Relaxed structures: Ag2InBSe4

In Ag2InBSe4, one Se atom in 16 was replaced by P or Bi. All runs used one cell of 32 atoms, in which the atoms and the lattice relaxed.

Ag2InBSe4 (I-4), relaxed in r2SCAN+D3(BJ)-ATM:
{"group": "I-4", "cell": {"a": 5.906, "c": 10.638}, "sites": [["Ag", "2a", 0, 0, 0], ["Ag", "2d", 0, 0.5, 0.75], ["B", "2c", 0, 0.5, 0.25], ["In", "2b", 0, 0, 0.5], ["Se", "8g", 0.2067, 0.7074, 0.3574]]}

P substituting for Se in Ag2InBSe4 (I-4), 1 in 16, relaxed in r2SCAN:
32
Lattice="5.9425 -5.8789 0.0121 -5.902 -5.8387 0.0205 0.0283 -5.8279 -10.6858" pbc="T T T"
In 3.018 -14.597 -10.627
Se -1.172 -13.397 -9.172
Se -4.656 -9.979 -9.165
Se 1.251 -9.972 -9.106
Se -1.201 -7.495 -9.045
B 0.013 -14.664 -8.016
Ag -2.987 -11.768 -7.976
B 0.029 -8.757 -7.923
Ag 3.116 -11.545 -7.763
Se 1.273 -13.396 -6.891
P 4.808 -9.952 -6.907
Se -1.218 -10.008 -6.84
Se 1.259 -7.618 -6.731
Ag 3.125 -9.051 -5.479
In 0.028 -5.706 -5.421
In 0.041 -11.708 -5.31
Ag -2.94 -8.71 -5.336
Se 4.152 -7.111 -3.898
Se 1.743 -10.474 -3.755
Se -1.684 -6.976 -3.843
Se 1.768 -4.61 -3.798
Ag -0.053 -8.731 -2.654
B 2.978 -5.869 -2.69
B -2.939 -5.829 -2.663
Ag -0.055 -2.894 -2.708
Se -1.675 -10.536 -1.497
Se -4.14 -7.098 -1.534
Se 1.768 -7.086 -1.524
Se -1.722 -4.614 -1.485
Ag 0.046 -5.849 -0.011
In 2.976 -2.97 0.004
Ag 0.025 -0.091 -0.025

P substituting for Se in Ag2InBSe4 (I-4), 1 in 16, relaxed in PBEsol:
32
Lattice="5.8418 -5.7725 0.017 -5.8077 -5.7388 0.0262 0.0256 -5.7158 -10.7263" pbc="T T T"
In 2.974 -14.325 -10.659
In 2.96 -8.641 -10.716
Se -1.162 -13.113 -9.181
Se -4.587 -9.822 -9.2
Se 1.224 -9.818 -9.127
Se -1.182 -7.319 -9.057
B 0.015 -14.386 -8.044
Ag -2.955 -11.537 -7.996
B 0.028 -8.593 -7.95
Ag 3.04 -11.328 -7.775
Se 1.283 -13.159 -6.914
Se -1.227 -9.824 -6.868
P 4.715 -9.765 -6.945
Se 1.275 -7.483 -6.763
Ag 3.048 -8.938 -5.493
In 0.032 -5.593 -5.441
In 0.034 -11.502 -5.321
Ag -2.892 -8.562 -5.349
Se 4.056 -7.016 -3.924
Se -1.658 -6.874 -3.854
Se 1.733 -4.484 -3.796
Se 1.703 -10.258 -3.742
Ag -0.064 -8.566 -2.651
B 2.926 -5.761 -2.702
B -2.89 -5.727 -2.664
Ag -0.07 -2.816 -2.725
Se -1.614 -10.36 -1.507
Se -4.097 -6.978 -1.538
Se 1.712 -6.956 -1.533
Se -1.656 -4.534 -1.5
Ag 0.043 -5.753 -0.002
Ag 0.02 -0.104 -0.02

P substituting for Se in Ag2InBSe4 (I-4), 1 in 16, relaxed in r2SCAN+D3(BJ)-ATM:
32
Lattice="5.9218 -5.8521 0.0141 -5.8806 -5.8112 0.0289 0.0343 -5.7912 -10.6275" pbc="T T T"
In 3.022 -14.515 -10.56
Se -1.166 -13.316 -9.109
Se -4.634 -9.923 -9.119
Se 1.251 -9.919 -9.055
Se -1.192 -7.44 -8.981
B 0.023 -14.582 -7.969
Ag -2.988 -11.702 -7.923
B 0.035 -8.708 -7.873
Ag 3.103 -11.477 -7.704
P 4.808 -9.901 -6.871
Se 1.284 -13.326 -6.845
Se -1.209 -9.96 -6.8
Se 1.269 -7.584 -6.68
Ag 3.117 -9.043 -5.445
In 0.045 -5.671 -5.388
In 0.046 -11.65 -5.272
Ag -2.923 -8.679 -5.301
Se 4.124 -7.075 -3.895
Se -1.678 -6.932 -3.83
Se 1.759 -4.57 -3.761
Se 1.729 -10.413 -3.713
B 2.969 -5.837 -2.674
Ag -0.076 -2.859 -2.696
Ag -0.073 -8.674 -2.631
B -2.926 -5.796 -2.643
Se -1.656 -10.493 -1.475
Se -4.119 -7.072 -1.524
Se 1.765 -7.057 -1.516
Se -1.706 -4.59 -1.47
Ag 0.051 -5.832 -0.01
In 2.97 -2.963 0.007
Ag 0.033 -0.111 -0.027

Bi substituting for Se in Ag2InBSe4 (I-4), 1 in 16, spin-polarized, relaxed in r2SCAN:
32
Lattice="5.9019 -5.9592 0.0783 -5.9394 -5.9966 0.0452 -0.0507 -5.8626 -10.7451" pbc="T T T"
Ag -0.101 -5.888 -10.686
Se -1.242 -13.52 -9.208
Se -4.741 -10.087 -9.215
Se 1.152 -10.038 -9.245
Se -1.28 -7.649 -9.155
Ag 2.669 -11.967 -8.158
B -0.05 -14.776 -8.051
Ag -3.052 -11.851 -8.007
B -0.029 -8.866 -7.99
Bi 4.336 -10.072 -6.852
Se 1.181 -7.621 -6.862
Se 1.157 -13.653 -6.802
Se -1.257 -10.115 -6.847
In -0.084 -11.895 -5.321
Ag -3.074 -8.948 -5.27
In -0.118 -5.902 -5.279
Ag 2.586 -8.749 -5.002
Se 1.781 -4.807 -3.794
Se 1.681 -10.814 -3.715
Se -1.727 -7.304 -3.717
Se 4.242 -7.196 -3.744
Ag 0.158 -2.958 -2.725
Ag 0.117 -8.924 -2.591
B -2.938 -6.04 -2.621
B 3.021 -5.952 -2.592
Se -1.711 -4.705 -1.603
Se -1.694 -10.698 -1.431
Se -4.172 -7.193 -1.411
Se 1.812 -7.177 -1.418
Ag -0.031 -5.921 -0.033
In -2.925 -3.036 0.001
In -2.93 -8.948 0.065

Bi substituting for Se in Ag2InBSe4 (I-4), 1 in 16, spin-polarized, relaxed in PBEsol:
32
Lattice="5.7777 -5.851 0.0653 -5.828 -5.9012 0.0333 -0.0549 -5.7861 -10.8266" pbc="T T T"
Ag 5.68 -11.638 -10.715
Se -1.228 -13.279 -9.3
Se -4.667 -9.982 -9.263
Se 1.133 -9.923 -9.287
Se -1.242 -7.517 -9.248
Ag 2.636 -11.817 -8.217
B -0.081 -14.544 -8.132
Ag -2.982 -11.682 -8.086
B -0.038 -8.73 -8.055
Se 1.134 -13.451 -6.883
Se -1.286 -9.946 -6.92
Bi 4.177 -9.889 -6.918
Se 1.17 -7.488 -6.929
In -0.121 -11.721 -5.388
Ag -3.017 -8.793 -5.32
In -0.146 -5.799 -5.323
Ag 2.493 -8.592 -5.046
Se 1.636 -10.64 -3.775
Se 4.14 -7.119 -3.764
Se 1.748 -4.706 -3.837
Se -1.693 -7.231 -3.743
Ag 0.16 -2.924 -2.754
Ag 0.169 -8.77 -2.659
B -2.884 -5.959 -2.646
B 2.963 -5.847 -2.617
Se -1.661 -4.627 -1.64
Se -1.626 -10.506 -1.493
Se -4.135 -7.086 -1.443
Se 1.736 -7.033 -1.437
In -2.878 -8.811 0.047
Ag -0.036 -5.779 -0.032
In -2.885 -2.999 0

Bi substituting for Se in Ag2InBSe4 (I-4), 1 in 16, spin-polarized, relaxed in r2SCAN+D3(BJ)-ATM:
32
Lattice="5.8602 -5.9416 0.1096 -5.9162 -5.998 0.0197 -0.1116 -5.8484 -10.6483" pbc="T T T"
Ag 5.581 -11.765 -10.459
Se 1.084 -10.061 -9.155
Se -1.3 -13.531 -9.136
Se -4.775 -10.117 -9.14
Se -1.326 -7.683 -9.092
Ag 2.653 -11.937 -8.089
B -0.102 -14.761 -7.964
Ag -3.032 -11.814 -7.94
B -0.071 -8.868 -7.912
Se 1.107 -13.614 -6.757
Se 1.142 -7.605 -6.818
Se -1.311 -10.075 -6.744
Bi 4.251 -10.036 -6.739
In -0.157 -11.892 -5.273
Ag -3.191 -8.922 -5.193
In -0.184 -5.923 -5.241
Ag 2.469 -8.72 -4.907
Se 1.729 -4.852 -3.76
Se 1.627 -10.835 -3.684
Se -1.752 -7.343 -3.676
Se 4.191 -7.226 -3.675
Ag 0.285 -2.872 -2.735
Ag 0.214 -8.84 -2.592
B -2.936 -6.042 -2.602
B 2.993 -5.951 -2.542
Se -1.698 -4.661 -1.685
Se -1.691 -10.649 -1.491
Se -4.16 -7.134 -1.34
Se 1.796 -7.121 -1.312
In -2.936 -8.961 0.05
Ag -0.152 -5.869 -0.033
In -2.916 -3.077 -0.022
